Relaxed structures from a DFT study of these cases:
- rutile TiO2 with 1 Al for Ti and 1 Sb for Ti in 8 formula units; lowest arrangement found, stress-free
- anatase TiO2 with 1 Al for Ti and 1 Sb for Ti in 8 formula units; lowest arrangement found, stress-free
- α-PbO2-type TiO2 with 1 Al for Ti and 1 Sb for Ti in 8 formula units; lowest arrangement found, stress-free
- brookite TiO2 with 1 Al for Ti and 1 Sb for Ti in 8 formula units; lowest arrangement found, stress-free

They can include metastable forms, forms that only their symmetry keeps from distorting, and reference structures, such as a clean host or a free molecule. Many lattices were held, and may come from another functional. Learned potentials proposed many of the starting structures, and made any amorphous part.

A crystal, started in the rutile structure (AlTi6SbO16), loosely relaxed in PBEsol with the lattice free:
{"group": "Cm", "cell": {"a": 13.498, "b": 6.504, "c": 6.452, "beta": 118.52}, "sites": [["Al", "2a", 0.375, 0, 0.8745], ["O", "2a", 0.0015, 0, 0.6973], ["O", "2a", 0.0019, 0, 0.3075], ["O", "2a", 0.2499, 0.5, 0.0552], ["O", "2a", 0.2504, 0.5, 0.4464], ["O", "2a", 0.2526, 0, 0.5624], ["O", "2a", 0.2527, 0, 0.9439], ["O", "2a", 0.4964, 0, 0.8011], ["O", "2a", 0.4972, 0, 0.1903], ["O", "4b", 0.1235, 0.1976, 0.123], ["O", "4b", 0.126, 0.3054, 0.6257], ["O", "4b", 0.3752, 0.3033, 0.8762], ["O", "4b", 0.3779, 0.199, 0.3778], ["Sb", "2a", 0.2508, 0, 0.252], ["Ti", "2a", 0.0086, 0.5, 0.4927], ["Ti", "2a", 0.1173, 0.5, 0.0984], ["Ti", "2a", 0.1213, 0, 0.6239], ["Ti", "2a", 0.2526, 0.5, 0.7462], ["Ti", "2a", 0.3705, 0.5, 0.3748], ["Ti", "2a", 0.4906, 0.5, 0.9951]]}

A crystal, started in the rutile structure (AlTi6SbO16), loosely relaxed in PBEsol with the lattice free:
{"group": "C2/m", "cell": {"a": 13.495, "b": 6.474, "c": 6.496, "beta": 118.68}, "sites": [["Al", "2c", 0, 0, 0.5], ["O", "4g", 0, 0.1931, 0], ["O", "4h", 0, 0.303, 0.5], ["O", "4i", 0.1209, 0, 0.4256], ["O", "4i", 0.1221, 0, 0.8154], ["O", "4i", 0.1276, 0.5, 0.9296], ["O", "4i", 0.1278, 0.5, 0.3252], ["O", "8j", 0.2495, 0.1953, 0.25], ["Sb", "2b", 0, 0.5, 0], ["Ti", "4i", 0.121, 0.5, 0.6248], ["Ti", "4i", 0.1303, 0, 0.1226], ["Ti", "4i", 0.2368, 0, 0.7279]]}

A crystal, started in the rutile structure (AlTi6SbO16), relaxed in PBEsol with the lattice free:
{"group": "Cm", "cell": {"a": 13.487, "b": 6.481, "c": 6.495, "beta": 118.76}, "sites": [["Al", "2a", 0.1262, 0, 0.6245], ["O", "2a", 0.0039, 0.5, 0.1995], ["O", "2a", 0.0044, 0.5, 0.805], ["O", "2a", 0.0054, 0, 0.31], ["O", "2a", 0.006, 0, 0.6988], ["O", "2a", 0.2471, 0, 0.5494], ["O", "2a", 0.2473, 0, 0.9412], ["O", "2a", 0.2541, 0.5, 0.0563], ["O", "2a", 0.2541, 0.5, 0.447], ["O", "4b", 0.1278, 0.1958, 0.1263], ["O", "4b", 0.1281, 0.3032, 0.6258], ["O", "4b", 0.3774, 0.1947, 0.376], ["O", "4b", 0.378, 0.3074, 0.8757], ["Sb", "2a", 0.3761, 0, 0.8738], ["Ti", "2a", 0.004, 0.5, 0.5006], ["Ti", "2a", 0.0076, 0, 0.0122], ["Ti", "2a", 0.1399, 0.5, 0.1353], ["Ti", "2a", 0.2455, 0.5, 0.7448], ["Ti", "2a", 0.2547, 0, 0.2525], ["Ti", "2a", 0.3886, 0.5, 0.3937]]}

A crystal, started in the rutile structure (AlTi6SbO16), relaxed in r2SCAN+rVV10 with the lattice free:
{"group": "Imm2", "cell": {"a": 6.464, "b": 6.475, "c": 11.844}, "sites": [["Al", "2b", 0, 0.5, 0.8741], ["O", "4c", 0.1937, 0, 0.1226], ["O", "4c", 0.195, 0, 0.6232], ["O", "4c", 0.1962, 0, 0.8727], ["O", "4c", 0.1975, 0, 0.3726], ["O", "4d", 0, 0.303, 0.4973], ["O", "4d", 0, 0.3044, 0.2464], ["O", "4d", 0, 0.3049, 0.753], ["O", "4d", 0, 0.306, 0.9941], ["Sb", "2b", 0, 0.5, 0.6247], ["Ti", "2a", 0, 0, 0.255], ["Ti", "2a", 0, 0, 0.4962], ["Ti", "2a", 0, 0, 0.7461], ["Ti", "2a", 0, 0, 0.9933], ["Ti", "2b", 0, 0.5, 0.1118], ["Ti", "2b", 0, 0.5, 0.3613]]}

A crystal, started in the rutile structure (AlTi6SbO16), relaxed in LDA with the lattice free:
{"group": "Imm2", "cell": {"a": 6.425, "b": 6.436, "c": 11.74}, "sites": [["Al", "2b", 0, 0.5, 0.8747], ["O", "4c", 0.1927, 0, 0.1227], ["O", "4c", 0.195, 0, 0.6231], ["O", "4c", 0.1965, 0, 0.8727], ["O", "4c", 0.1975, 0, 0.3725], ["O", "4d", 0, 0.3024, 0.4963], ["O", "4d", 0, 0.3038, 0.7536], ["O", "4d", 0, 0.3043, 0.2459], ["O", "4d", 0, 0.3051, 0.9948], ["Sb", "2b", 0, 0.5, 0.6246], ["Ti", "2a", 0, 0, 0.2549], ["Ti", "2a", 0, 0, 0.4964], ["Ti", "2a", 0, 0, 0.746], ["Ti", "2a", 0, 0, 0.9931], ["Ti", "2b", 0, 0.5, 0.1124], ["Ti", "2b", 0, 0.5, 0.3609]]}

A crystal, started in the columbite structure (1 Al, 16 O, 1 Sb and 6 Ti atoms), loosely relaxed in PBEsol with the lattice free:
24
Lattice="0.0038 0.0015 4.8984 4.5355 5.4877 0.0053 -4.5373 5.4891 -0.0018" pbc="T T T"
O -1.258 2.102 0.402
O -1.058 4.815 0.399
O 3.454 4.789 0.42
O -1.244 7.575 0.408
Al 2.222 3.549 1.239
Ti -2.199 3.67 1.239
Ti -0.008 6.357 1.246
Sb -0.023 0.833 1.251
O 1.032 4.795 2.048
O 1.219 2.115 2.076
O -3.516 4.807 2.105
O 1.203 7.548 2.07
O -1.245 3.351 2.841
O -1.282 8.837 2.819
O -1.043 6.109 2.855
O 3.456 6.081 2.91
Ti 0.109 4.471 3.64
Ti -2.228 7.247 3.711
Ti 2.186 7.278 3.666
Ti -0.09 9.864 3.72
O 1.239 3.37 4.547
O -3.505 6.08 4.491
O 1.02 6.099 4.507
O 1.221 8.825 4.523

A crystal, started in the columbite structure (1 Al, 16 O, 1 Sb and 6 Ti atoms), loosely relaxed in PBEsol with the lattice free:
24
Lattice="-0.0033 0.0004 4.8886 4.533 5.4969 -0.0026 -4.5411 5.5036 0.0035" pbc="T T T"
O -1.19 2.083 0.408
O -1.018 4.851 0.377
O 3.542 4.88 0.395
O -1.193 7.622 0.378
Al 0.025 0.858 1.226
Ti -2.225 3.645 1.204
Ti 2.285 3.806 1.207
Ti 0.093 6.484 1.187
O 1.213 2.108 1.984
O 1.045 4.882 2.043
O 1.252 7.6 2.048
O -3.471 4.858 2.056
O -1.204 3.388 2.842
O -1.017 6.109 2.818
O 3.544 6.147 2.803
O -1.224 8.886 2.808
Sb -2.309 7.352 3.633
Ti -0.053 4.589 3.663
Ti 2.415 7.251 3.698
Ti 0.099 10.056 3.652
O 1.241 3.401 4.497
O -3.502 6.103 4.535
O 1.072 6.135 4.493
O 1.262 8.888 4.489

A crystal, started in the columbite structure (AlTi6SbO16), loosely relaxed in PBEsol with the lattice free:
{"group": "C2", "cell": {"a": 9.088, "b": 10.997, "c": 4.896, "beta": 90.05}, "sites": [["Al", "2a", 0, 0.0802, 0], ["O", "4c", 0.1113, 0.0621, 0.325], ["O", "4c", 0.1138, 0.9451, 0.8318], ["O", "4c", 0.1153, 0.5618, 0.3256], ["O", "4c", 0.1167, 0.4456, 0.8372], ["O", "4c", 0.1337, 0.1918, 0.8323], ["O", "4c", 0.1355, 0.3086, 0.3306], ["O", "4c", 0.1359, 0.8123, 0.3295], ["O", "4c", 0.1369, 0.6964, 0.8288], ["Sb", "2b", 0, 0.425, 0.5], ["Ti", "2a", 0, 0.6019, 0], ["Ti", "2b", 0, 0.9162, 0.5], ["Ti", "4c", 0.231, 0.1657, 0.5088], ["Ti", "4c", 0.2437, 0.837, 0.0033]]}

A crystal, started in the columbite structure (AlTi6SbO16), loosely relaxed in PBEsol with the lattice free:
{"group": "C2", "cell": {"a": 9.086, "b": 10.987, "c": 4.897, "beta": 90.06}, "sites": [["Al", "2a", 0, 0.9201, 0], ["O", "4c", 0.1115, 0.9384, 0.3254], ["O", "4c", 0.1136, 0.055, 0.8318], ["O", "4c", 0.1145, 0.557, 0.8269], ["O", "4c", 0.1167, 0.4417, 0.3362], ["O", "4c", 0.1332, 0.8087, 0.8338], ["O", "4c", 0.1352, 0.3028, 0.8258], ["O", "4c", 0.1365, 0.1885, 0.3279], ["O", "4c", 0.1371, 0.6911, 0.3313], ["Sb", "2a", 0, 0.4175, 0], ["Ti", "2b", 0, 0.084, 0.5], ["Ti", "2b", 0, 0.5942, 0.5], ["Ti", "4c", 0.2337, 0.8375, 0.5134], ["Ti", "4c", 0.2413, 0.1665, 0.999]]}

A crystal, started in the columbite structure (AlTi6SbO16), relaxed in PBEsol with the lattice free:
{"group": "C2", "cell": {"a": 9.048, "b": 10.988, "c": 4.9, "beta": 90.15}, "sites": [["Al", "2b", 0, 0.4167, 0.5], ["O", "4c", 0.1132, 0.438, 0.1774], ["O", "4c", 0.1138, 0.0575, 0.6684], ["O", "4c", 0.1146, 0.9398, 0.17], ["O", "4c", 0.1165, 0.5549, 0.6619], ["O", "4c", 0.1344, 0.1892, 0.1665], ["O", "4c", 0.1353, 0.308, 0.6652], ["O", "4c", 0.1354, 0.8074, 0.6747], ["O", "4c", 0.137, 0.6929, 0.1718], ["Sb", "2a", 0, 0.5771, 0], ["Ti", "2a", 0, 0.0816, 0], ["Ti", "2b", 0, 0.9083, 0.5], ["Ti", "4c", 0.2402, 0.1672, 0.4979], ["Ti", "4c", 0.2479, 0.3346, 0.9892]]}

A crystal, started in the columbite structure (AlTi6SbO16), loosely relaxed in r2SCAN+rVV10 with the lattice free:
{"group": "C2", "cell": {"a": 9.031, "b": 10.977, "c": 4.899, "beta": 90.17}, "sites": [["Al", "2b", 0, 0.4169, 0.5], ["O", "4c", 0.1128, 0.4388, 0.1777], ["O", "4c", 0.1143, 0.0571, 0.6689], ["O", "4c", 0.1151, 0.94, 0.1701], ["O", "4c", 0.116, 0.5546, 0.6633], ["O", "4c", 0.1342, 0.1895, 0.1666], ["O", "4c", 0.1344, 0.3081, 0.6651], ["O", "4c", 0.1352, 0.8069, 0.6745], ["O", "4c", 0.1363, 0.6926, 0.1714], ["Sb", "2a", 0, 0.5771, 0], ["Ti", "2a", 0, 0.0816, 0], ["Ti", "2b", 0, 0.9082, 0.5], ["Ti", "4c", 0.2408, 0.1669, 0.498], ["Ti", "4c", 0.247, 0.3348, 0.9892]]}

A crystal, started in the columbite structure (AlTi6SbO16), loosely relaxed in LDA with the lattice free:
{"group": "C2", "cell": {"a": 8.974, "b": 10.892, "c": 4.865, "beta": 90.14}, "sites": [["Al", "2b", 0, 0.4169, 0.5], ["O", "4c", 0.1132, 0.4382, 0.1775], ["O", "4c", 0.1138, 0.057, 0.668], ["O", "4c", 0.1147, 0.9399, 0.1699], ["O", "4c", 0.1166, 0.5548, 0.6614], ["O", "4c", 0.1344, 0.1895, 0.1656], ["O", "4c", 0.1349, 0.308, 0.6647], ["O", "4c", 0.1354, 0.807, 0.6751], ["O", "4c", 0.137, 0.6931, 0.1721], ["Sb", "2a", 0, 0.5773, 0], ["Ti", "2a", 0, 0.0808, 0], ["Ti", "2b", 0, 0.909, 0.5], ["Ti", "4c", 0.2404, 0.1677, 0.4975], ["Ti", "4c", 0.2474, 0.3342, 0.9897]]}

A crystal, started in the brookite structure (1 Al, 16 O, 1 Sb and 6 Ti atoms), loosely relaxed in PBEsol with the lattice free:
24
Lattice="-0.0092 0.0129 5.1617 0.0051 5.4381 0.0138 -9.1348 -0.0086 0.0165" pbc="T T T"
O -6.987 2.1 0.207
O -6.607 4.826 0.213
Ti -3.383 2.111 0.709
Al -1.129 4.88 0.712
O -9.001 0.792 0.972
O -4.619 3.495 0.989
O -4.436 0.785 1.663
O -0.058 3.542 1.652
Ti -7.948 2.06 1.824
Ti -5.685 4.833 1.885
O -2.449 2.105 2.428
O -2.07 4.868 2.373
O -7.01 0.579 2.794
O -6.616 3.304 2.804
Sb -1.162 3.338 3.297
Ti -3.351 0.538 3.358
O -8.999 1.876 3.555
O -4.602 4.615 3.577
O -4.449 1.9 4.245
O -0.067 4.633 4.321
Ti -5.726 3.286 4.444
Ti -7.917 0.559 4.473
O -2.401 0.609 4.982
O -2.105 3.375 5.039

A crystal, started in the brookite structure (1 Al, 16 O, 1 Sb and 6 Ti atoms), loosely relaxed in PBEsol with the lattice free:
24
Lattice="0.006 -0.0041 5.132 -0.0027 5.4467 -0.0043 -9.1768 0.0046 -0.0108" pbc="T T T"
O -7.078 2.074 0.192
O -6.716 4.839 0.164
Al -3.377 2.151 0.692
Ti -1.216 4.876 0.693
O -9.083 0.78 0.935
O -4.658 3.559 0.938
O -4.477 0.88 1.635
O -0.106 3.507 1.616
Ti -5.704 5.024 1.848
Ti -8.05 2.187 1.878
O -2.474 2.119 2.34
O -2.1 4.84 2.392
O -6.729 3.325 2.747
O -7.06 0.598 2.758
Ti -3.329 0.593 3.272
Ti -1.273 3.226 3.283
O -4.652 4.625 3.427
O -9.113 1.893 3.5
O -4.432 1.862 4.247
O -0.111 4.611 4.177
Ti -8.069 0.524 4.39
Sb -5.757 3.273 4.455
O -2.134 3.31 4.946
O -2.459 0.623 4.969

A crystal, started in the brookite structure (1 Al, 16 O, 1 Sb and 6 Ti atoms), loosely relaxed in PBEsol with the lattice free:
24
Lattice="0.0001 -0.0135 5.1495 -0.0099 5.4419 -0.0143 -9.1658 0.0166 -0.0002" pbc="T T T"
O -7.066 2.159 0.176
O -6.675 4.89 0.165
Ti -3.497 2.122 0.713
Sb -1.252 4.924 0.682
O -9.069 0.92 0.928
O -4.673 3.541 0.929
O -4.483 0.813 1.666
O -0.095 3.598 1.689
Ti -7.954 2.221 1.831
Ti -5.77 4.905 1.837
O -2.46 2.061 2.394
O -2.178 4.823 2.404
O -7.051 0.636 2.736
O -6.678 3.356 2.737
Al -3.403 0.585 3.24
Ti -1.22 3.166 3.255
O -9.058 1.943 3.494
O -4.66 4.651 3.508
O -4.473 1.899 4.19
O -0.091 4.663 4.225
Ti -7.904 0.598 4.417
Ti -5.644 3.343 4.356
O -2.513 0.638 4.905
O -2.12 3.314 4.973

A crystal, started in the brookite structure (1 Al, 16 O, 1 Sb and 6 Ti atoms), loosely relaxed in PBEsol with the lattice free:
24
Lattice="-0.0013 0.0155 5.1449 0.0085 5.4375 0.0164 -9.1778 -0.0143 0.0024" pbc="T T T"
O -7.027 2.092 0.172
O -6.682 4.806 0.209
Al -3.389 2.125 0.691
Ti -1.248 4.867 0.705
O -9.089 0.819 0.876
O -4.632 3.528 0.954
O -4.469 0.849 1.62
O -0.116 3.59 1.671
Ti -5.605 4.866 1.82
Sb -7.971 2.154 1.897
O -2.494 2.135 2.353
O -2.097 4.847 2.419
O -7.05 0.597 2.755
O -6.671 3.358 2.787
Ti -3.407 0.599 3.293
Ti -1.327 3.23 3.303
O -9.106 1.888 3.514
O -4.656 4.661 3.524
O -4.455 1.938 4.235
O -0.107 4.604 4.242
Ti -8.011 0.41 4.447
Ti -5.703 3.26 4.473
O -2.475 0.652 4.988
O -2.153 3.335 4.982

A crystal, started in the brookite structure (1 Al, 16 O, 1 Sb and 6 Ti atoms), loosely relaxed in PBEsol with the lattice free:
24
Lattice="0.0163 -0.014 5.1458 0.0193 5.4374 -0.0149 -9.1697 -0.0324 -0.0291" pbc="T T T"
O -6.744 4.829 0.13
O -7.125 2.085 0.151
Ti -3.367 2.137 0.702
Ti -1.292 4.954 0.698
O -9.147 0.806 0.903
O -4.699 3.514 0.895
O -0.161 3.554 1.605
O -4.505 0.817 1.66
Ti -8.095 2.187 1.843
Ti -5.764 5.005 1.842
O -2.508 2.088 2.401
O -2.174 4.856 2.37
O -7.114 0.606 2.73
O -6.763 3.325 2.694
Al -3.442 0.575 3.249
Ti -1.29 3.307 3.241
O -4.686 4.593 3.41
O -9.139 1.907 3.467
O -4.49 1.804 4.211
O -0.137 4.647 4.175
Ti -8.115 0.525 4.378
Sb -5.78 3.256 4.398
O -2.529 0.589 4.915
O -2.127 3.319 4.953

A crystal, started in the brookite structure (1 Al, 16 O, 1 Sb and 6 Ti atoms), relaxed in PBEsol with the lattice free:
24
Lattice="-0.0001 -0.0044 5.1563 -0.0004 5.4311 -0.0047 -9.1665 0.0006 0.0002" pbc="T T T"
O -7.086 2.131 0.145
O -6.739 4.855 0.252
Ti -1.261 4.872 0.71
Ti -3.558 2.108 0.784
O -9.124 0.853 0.876
O -4.731 3.57 0.948
O -4.565 0.82 1.631
O -0.166 3.591 1.65
Sb -7.989 2.176 1.893
Al -5.796 4.865 1.895
O -2.549 2.123 2.411
O -2.155 4.841 2.407
O -7.056 0.622 2.761
O -6.729 3.421 2.75
Ti -3.465 0.55 3.314
Ti -1.31 3.262 3.34
O -9.132 1.915 3.503
O -4.754 4.662 3.496
O -4.545 1.939 4.216
O -0.145 4.612 4.231
Ti -7.973 0.423 4.474
Ti -5.738 3.326 4.485
O -2.545 0.598 4.979
O -2.167 3.325 4.983

A crystal, started in the brookite structure (1 Al, 16 O, 1 Sb and 6 Ti atoms), loosely relaxed in r2SCAN+rVV10 with the lattice free:
24
Lattice="-0.0004 -0.006 5.1514 -0.0001 5.4252 -0.0063 -9.1494 0.0001 0.0007" pbc="T T T"
O -7.075 2.132 0.153
O -6.724 4.852 0.254
Ti -1.259 4.872 0.71
Ti -3.552 2.112 0.781
O -9.105 0.853 0.889
O -4.723 3.571 0.951
O -4.562 0.818 1.632
O -0.157 3.579 1.644
Sb -7.973 2.171 1.891
Al -5.786 4.86 1.892
O -2.537 2.112 2.408
O -2.156 4.827 2.403
O -6.726 3.417 2.742
O -7.037 0.625 2.752
Ti -3.465 0.547 3.308
Ti -1.304 3.253 3.334
O -9.108 1.906 3.499
O -4.747 4.648 3.485
O -4.545 1.93 4.216
O -0.137 4.603 4.226
Ti -7.956 0.427 4.466
Ti -5.734 3.326 4.477
O -2.534 0.6 4.973
O -2.167 3.323 4.976

A crystal, started in the brookite structure (1 Al, 16 O, 1 Sb and 6 Ti atoms), loosely relaxed in LDA with the lattice free:
24
Lattice="0.0004 -0.0042 5.1145 0.0014 5.3844 -0.0045 -9.0947 -0.0025 -0.0007" pbc="T T T"
O -7.029 2.107 0.136
O -6.687 4.808 0.251
Ti -1.255 4.835 0.706
Ti -3.523 2.097 0.771
O -9.054 0.843 0.869
O -4.691 3.541 0.945
O -4.527 0.811 1.617
O -0.164 3.559 1.639
Sb -7.924 2.154 1.873
Al -5.744 4.823 1.878
O -2.526 2.104 2.393
O -2.136 4.797 2.393
O -6.996 0.612 2.734
O -6.674 3.39 2.727
Ti -3.441 0.551 3.283
Ti -1.298 3.233 3.314
O -9.056 1.889 3.478
O -4.715 4.619 3.471
O -4.507 1.921 4.18
O -0.144 4.567 4.197
Ti -7.913 0.418 4.429
Ti -5.697 3.3 4.447
O -2.522 0.592 4.941
O -2.152 3.291 4.95
